Relaxed surfaces of ScTi2Ru3 (P4/mmm)

Miller indices refer to the conventional cell with roughly a = 3.1 Å, c = 9.4 Å. A slab's termination, or an adsorbate's site, needn't be the most stable one. Unless it was free, the lattice is the bulk crystal's, which may come from another functional.

A (001) slab (12 Ru, 4 Sc and 8 Ti atoms), relaxed in r2SCAN:
24
Lattice="4.3806 0 0 0 4.3806 0 0 0 33.6886" pbc="T T F"
Sc 0 0 7.68
Ru 2.19 0 9.193
Ru 0 2.19 9.193
Ti 2.19 2.19 10.516
Ti 0 0 10.669
Ru 2.19 0 12.165
Ru 0 2.19 12.165
Ti 0 0 13.731
Ti 2.19 2.19 13.67
Ru 2.19 0 15.154
Ru 0 2.19 15.154
Sc 2.19 2.19 16.823
Sc 0 0 16.866
Ru 2.19 0 18.535
Ru 0 2.19 18.535
Ti 0 0 20.019
Ti 2.19 2.19 19.958
Ru 2.19 0 21.524
Ru 0 2.19 21.524
Ti 2.19 2.19 23.02
Ti 0 0 23.172
Ru 2.19 0 24.495
Ru 0 2.19 24.495
Sc 2.19 2.19 26.009

A (001) slab (6 Ru, 2 Sc and 4 Ti atoms), relaxed in r2SCAN with the first 6 atoms held:
12
Lattice="3.0975 0 0 0 3.0975 0 0 0 31.9915" pbc="T T F"
Ru 1.549 1.549 12.147
Ti 0 0 13.697
Ru 1.549 1.549 15.147
Sc 0 0 16.844
Ru 1.549 1.549 18.541
Ti 0 0 19.992
Sc 0 0 7.549
Ru 1.549 1.549 9.094
Ti 0 0 10.634
Ru 1.549 1.549 21.51
Ti 0 0 23.104
Ru 1.549 1.549 24.389

A (110) slab (15 Ru, 5 Sc and 10 Ti atoms), relaxed in r2SCAN:
30
Lattice="4.3806 0 0 0 9.3943 0 0 0 23.6612" pbc="T T F"
Sc 0 0 7.265
Ru 2.19 1.738 7.531
Ru 2.19 7.657 7.531
Ti 0 3.17 7.578
Ti 0 6.225 7.578
Ru 2.19 4.697 7.653
Sc 2.19 0 9.572
Ru 0 1.666 9.622
Ru 0 7.728 9.622
Ti 2.19 3.131 9.659
Ru 0 4.697 9.677
Ti 2.19 6.263 9.659
Sc 0 0 11.831
Ru 2.19 1.669 11.831
Ti 0 3.134 11.831
Ru 2.19 4.697 11.831
Ti 0 6.26 11.831
Ru 2.19 7.725 11.831
Ru 0 1.666 14.039
Ti 2.19 3.131 14.002
Ru 0 4.697 13.984
Ti 2.19 6.263 14.002
Ru 0 7.728 14.039
Sc 2.19 0 14.089
Ru 2.19 4.697 16.008
Ru 2.19 1.738 16.13
Ti 0 3.17 16.084
Ti 0 6.225 16.084
Ru 2.19 7.657 16.13
Sc 0 0 16.396

A (103) slab (15 Ru, 5 Sc and 10 Ti atoms), relaxed in r2SCAN:
30
Lattice="3.0975 0 0 0 13.2138 0 0 0 23.8935" pbc="T T F"
Ru 1.549 4.263 7.528
Sc 0 6.728 7.468
Ti 0 2.268 7.617
Ru 1.549 9.054 7.707
Ti 0 11.114 7.657
Ru 1.549 13.207 7.732
Ru 1.549 2.225 9.686
Sc 0 4.526 9.712
Ti 0 8.915 9.742
Ti 0 0.078 9.763
Ru 1.549 6.805 9.762
Ru 1.549 11.092 9.804
Ru 1.549 0.016 11.896
Sc 0 2.322 11.947
Ti 0 6.743 11.922
Ru 1.549 8.929 11.947
Ru 1.549 4.628 11.998
Ti 0 11.115 11.972
Ti 0 4.566 14.131
Ru 1.549 6.766 14.089
Ru 1.549 11.053 14.131
Sc 0 0.119 14.181
Ru 1.549 2.419 14.208
Ti 0 8.943 14.151
Ru 1.549 4.652 16.162
Ti 0 6.744 16.237
Ru 1.549 8.804 16.187
Ti 0 2.377 16.276
Ru 1.549 0.381 16.366
Sc 0 11.13 16.426

A (101) slab (15 Ru, 5 Sc and 10 Ti atoms), relaxed in r2SCAN:
30
Lattice="3.0975 0 0 0 9.8918 0 0 0 28.6383" pbc="T T F"
Ru 1.549 1.367 7.712
Ti 0 5.747 7.669
Sc 0 9.062 8.278
Ru 1.549 4.067 8.531
Ru 1.549 6.898 9.282
Ti 0 2.023 9.466
Ru 1.549 0.142 10.389
Ti 0 4.963 10.474
Sc 0 7.977 11.312
Ru 1.549 3.005 11.44
Ru 1.549 5.881 12.322
Ti 0 1.035 12.361
Ti 0 3.995 13.368
Ru 1.549 9.071 13.351
Ru 1.549 2.036 14.319
Sc 0 6.982 14.319
Ti 0 0.077 15.27
Ru 1.549 4.893 15.288
Ti 0 3.037 16.277
Ru 1.549 8.083 16.317
Ru 1.549 1.067 17.198
Sc 0 5.986 17.326
Ru 1.549 3.93 18.249
Ti 0 9 18.164
Ti 0 2.049 19.173
Ru 1.549 7.065 19.356
Ru 1.549 0.005 20.108
Sc 0 4.902 20.361
Ru 1.549 2.705 20.926
Ti 0 8.217 20.97

A (213) slab (27 Ru, 9 Sc and 18 Ti atoms), relaxed in r2SCAN:
54
Lattice="6.9263 0 0 -1.3853 10.2725 0 0 0 25.141" pbc="T T F"
Sc 2.847 2.116 7.449
Ru 4.895 4.274 7.595
Ru 0.711 0.277 7.731
Ti -0.071 5.715 7.68
Ti 4.111 9.017 7.706
Ru 2.121 7.456 7.783
Sc -0.035 2.748 8.599
Ru 2.029 4.583 8.67
Ru 4.824 0.905 8.787
Ti 4.114 6.216 8.764
Ru -0.747 7.89 8.828
Ti 1.337 9.587 8.817
Ru 2.093 1.557 10.029
Sc 4.169 3.362 9.993
Ru -0.67 5.164 10.007
Ti 1.412 6.801 10.074
Ru 3.483 8.52 10.097
Ti -1.359 10.221 10.06
Ti 4.168 0.494 11.297
Ru 6.248 2.105 11.309
Sc 1.391 3.913 11.257
Ru 3.469 5.75 11.269
Ti 5.537 7.359 11.317
Ru 0.704 9.069 11.32
Ti 1.387 1.059 12.539
Ru 0.69 6.308 12.549
Ru 3.466 2.659 12.592
Sc 5.541 4.483 12.571
Ti 2.769 7.908 12.602
Ru 4.848 9.62 12.571
Ti 5.545 1.608 13.824
Ru 4.834 6.861 13.832
Ti -0.012 8.473 13.844
Ru 2.067 10.171 13.821
Ru 0.687 3.216 13.872
Sc 2.765 5.053 13.884
Ru 0.673 0.447 15.044
Ti 2.744 2.166 15.067
Ru 4.826 3.803 15.134
Sc -0.014 5.604 15.148
Ru 2.063 7.409 15.112
Ti 4.129 9.018 15.081
Ru 4.903 1.077 16.313
Ti 1.433 9.652 16.324
Ti 0.042 2.751 16.377
Ru -0.668 8.061 16.354
Ru 2.127 4.383 16.471
Sc 4.191 6.218 16.542
Ru 2.035 1.511 17.358
Ru 3.445 8.69 17.41
Ti -1.34 10.222 17.435
Ti 4.227 3.252 17.461
Ru 6.187 4.693 17.546
Sc 1.309 6.851 17.692

A (111) slab (30 Ru, 10 Sc and 20 Ti atoms), relaxed in r2SCAN:
60
Lattice="8.7612 0 0 2.1903 9.6463 0 0 0 25.5654" pbc="T T F"
Ru 8.765 3.993 7.824
Ti 2.168 5.522 8.024
Ti 6.6 5.518 8.025
Ru 4.379 6.902 8.233
Ru 8.762 6.925 8.225
Sc 2.171 8.703 8.333
Sc 6.59 8.705 8.344
Ru 6.557 0.738 8.959
Ru 2.203 0.768 8.964
Ti 8.751 2.093 9.349
Ti 4.39 2.171 9.29
Ru 2.216 3.61 9.658
Ru 6.547 3.603 9.66
Ti 4.384 5.11 9.945
Ti 8.76 5.084 10.015
Ru 2.181 6.537 10.264
Ru 6.582 6.535 10.262
Sc 4.384 8.176 10.561
Sc 8.758 8.173 10.58
Ru 4.384 0.142 10.975
Ru 8.756 0.114 10.995
Ti 2.198 1.537 11.333
Ti 6.562 1.536 11.344
Ru 4.386 3.075 11.713
Ru 8.757 3.057 11.755
Ti 2.199 4.592 12.097
Ti 6.563 4.586 12.106
Ru 4.384 6.016 12.402
Ru 8.758 6.019 12.436
Sc 2.19 7.657 12.783
Sc 6.571 7.657 12.783
Ru 4.383 9.294 13.129
Ru 8.758 9.297 13.164
Ti 4.388 1.082 13.459
Ti 8.753 1.075 13.468
Ru 2.195 2.611 13.81
Ru 6.566 2.593 13.852
Ti 4.39 4.131 14.222
Ti 8.753 4.13 14.232
Ru 6.567 5.525 14.59
Ru 2.195 5.554 14.57
Sc 4.384 7.14 14.985
Sc 8.758 7.138 15.005
Ru 2.2 8.777 15.302
Ru 6.56 8.779 15.303
Ti 2.191 0.584 15.551
Ti 6.568 0.558 15.62
Ru 4.404 2.064 15.905
Ru 8.736 2.058 15.907
Ti 2.2 3.575 16.216
Ti 6.562 3.496 16.276
Ru 4.395 4.93 16.607
Ru 8.749 4.899 16.601
Sc 2.21 6.61 17.233
Sc 6.552 6.609 17.221
Ru 4.38 8.389 17.34
Ru 8.763 8.412 17.332
Ti 4.352 0.15 17.541
Ti 8.783 0.145 17.541
Ru 2.186 1.675 17.741
